Relaxed structures from a DFT study of the aqueous equilibrium [B(OH)4]⁻ + H4SiO4 ⇌ [B(H3SiO4)(OH)3]⁻ + H2O; ligand, in any protonation state: silicate

They can include metastable forms and fragments. Learned potentials proposed many of the starting structures.

A dissolved species (1 B, 6 H, 7 O and 1 Si atoms, charge -1, singlet), relaxed in B3LYP-D4 in a continuum of water:
15
pbc="F F F"
B 0.61 -0.191 -1.111
O -0.157 0.768 -0.252
Si -0.843 0.453 1.173
O -0.004 -0.773 1.884
O -2.446 0.086 1.095
O -0.898 1.783 2.138
O -0.374 -1.134 -1.661
O 1.353 0.554 -2.131
O 1.596 -0.959 -0.303
H 0.719 -1.061 1.27
H -2.696 -0.683 0.562
H -0.06 2.227 2.33
H 0.065 -1.774 -2.238
H 0.754 1.123 -2.634
H 2.379 -0.419 -0.123

A dissolved species (1 B, 4 H, 6 O and 1 Si atoms, charge -1, singlet), relaxed in B3LYP-D4 in a continuum of water:
12
pbc="F F F"
B 0.938 -1.313 -0.377
O 0.759 0.047 -0.248
Si -0.675 0.805 0.186
O -1.779 -0.279 0.495
O -0.912 1.818 -1.104
O -0.325 1.841 1.437
O -0.07 -2.204 -0.125
O 2.157 -1.82 -0.767
H -1.654 2.437 -1.046
H -0.372 1.463 2.328
H -0.878 -1.671 0.147
H 2.812 -1.125 -0.926

A dissolved species (1 B, 4 H, 6 O and 1 Si atoms, charge -1, singlet), relaxed in B3LYP-D4 in a continuum of water:
12
pbc="F F F"
B 0.998 -1.008 0.919
O 0.679 -0.396 -0.33
Si -0.581 0.623 -0.563
O -0.113 2.108 -1.086
O -1.514 -0.093 -1.713
O -1.311 0.821 0.878
O 2.124 -1.835 0.807
O 0.296 -0.801 2.021
H -2.242 0.416 -2.1
H -0.795 0.205 1.529
H 2.328 -2.252 1.655
H 0.132 2.212 -2.018

A dissolved species (1 B, 6 H, 7 O and 1 Si atoms, charge -1, singlet), relaxed in B3LYP-D4 in a continuum of water:
15
pbc="F F F"
B -1.223 -0.13 0.117
O 0.07 -0.723 0.554
Si 1.541 -0.124 0.268
O 2.691 -1.295 0.218
O 2.131 0.813 1.486
O 1.482 0.718 -1.146
O -2.236 -1.166 0.348
O -1.175 0.264 -1.327
O -1.429 1.102 0.895
H 2.608 -1.974 -0.467
H 1.587 1.567 1.759
H -3.114 -0.84 0.11
H 0.549 0.704 -1.484
H -1.296 -0.516 -1.887
H -2.186 1.598 0.555

A dissolved species with 12 outer waters (1 B, 30 H, 19 O and 1 Si atoms, charge -1, singlet), relaxed in B3LYP-D4 in a continuum of water:
51
pbc="F F F"
B -0.592 0.377 -0.69
O 0.654 0.385 0.101
Si 2.002 1.234 -0.142
O 3.168 0.325 -0.869
O 2.687 1.722 1.26
O 1.665 2.572 -1.053
O -1.133 -0.995 -0.567
O -0.32 0.739 -2.111
O -1.494 1.397 -0.133
H 2.836 -0.187 -1.654
H 2.067 2.127 1.933
H -2.048 -1.079 -0.915
H 0.947 2.387 -1.69
H 0.295 0.107 -2.525
H -2.364 1.426 -0.574
O 0.656 -2.873 -1.335
H -0.04 -2.23 -1.036
H 1.2 -3.054 -0.532
O -3.859 -1.275 -1.224
H -4.028 -0.317 -1.364
H -4.095 -1.442 -0.282
O -4.295 -1.798 1.493
H -4.836 -1.123 1.928
H -3.366 -1.62 1.796
O -3.936 1.466 -1.642
H -3.433 1.616 -2.484
H -4.666 2.102 -1.64
O 0.974 2.735 3.028
H 1.24 2.502 3.931
H 0.106 2.275 2.885
O 4.313 -1.637 0.743
H 3.957 -0.975 0.108
H 4.413 -1.111 1.569
O 4.337 0.184 2.855
H 5.185 0.643 2.951
H 3.784 0.782 2.299
O 2.19 -3.333 0.929
H 2.547 -4.233 0.966
H 2.987 -2.741 0.893
O 1.892 -1.026 -2.815
H 1.496 -1.803 -2.325
H 2.276 -1.382 -3.63
O -1.375 1.45 2.503
H -2.155 1.901 2.86
H -1.477 1.479 1.503
O -2.243 1.597 -3.745
H -1.489 1.288 -3.165
H -1.991 2.486 -4.036
O -1.66 -1.357 2.091
H -1.576 -0.436 2.416
H -1.405 -1.279 1.135
